Relaxed crystal structures

LiWMoO3(PO4)2 (Cm), relaxed in r2SCAN+U:
{"group": "Cm", "cell": {"a": 8.18, "b": 6.383, "c": 7.75, "beta": 102.42}, "sites": [["Li", "2a", 0, 0, 0], ["W", "2a", 0.3348, 0, 0.7672], ["Mo", "2a", 0.6448, 0, 0.208], ["P", "2a", 0.2361, 0, 0.3134], ["P", "2a", 0.7401, 0, 0.6527], ["O", "2a", 0.1539, 0, 0.845], ["O", "2a", 0.2264, 0, 0.51], ["O", "2a", 0.4158, 0, 0.2949], ["O", "2a", 0.4811, 0, 0.9752], ["O", "2a", 0.5596, 0, 0.6658], ["O", "2a", 0.7613, 0, 0.462], ["O", "2a", 0.8093, 0, 0.1097], ["O", "4b", 0.1334, 0.185, 0.2171], ["O", "4b", 0.3378, 0.3095, 0.7491]]}

LiMnW2O8 (C2/c), relaxed in r2SCAN+U:
{"group": "C2/c", "cell": {"a": 9.297, "b": 11.21, "c": 4.979, "beta": 88.23}, "sites": [["Li", "4e", 0, 0.1602, 0.25], ["Mn", "4e", 0, 0.673, 0.25], ["W", "8f", 0.2492, 0.0929, 0.7406], ["O", "8f", 0.123, 0.3134, 0.1111], ["O", "8f", 0.1207, 0.1968, 0.6099], ["O", "8f", 0.1346, 0.4404, 0.5903], ["O", "8f", 0.1468, 0.0486, 0.0503]]}
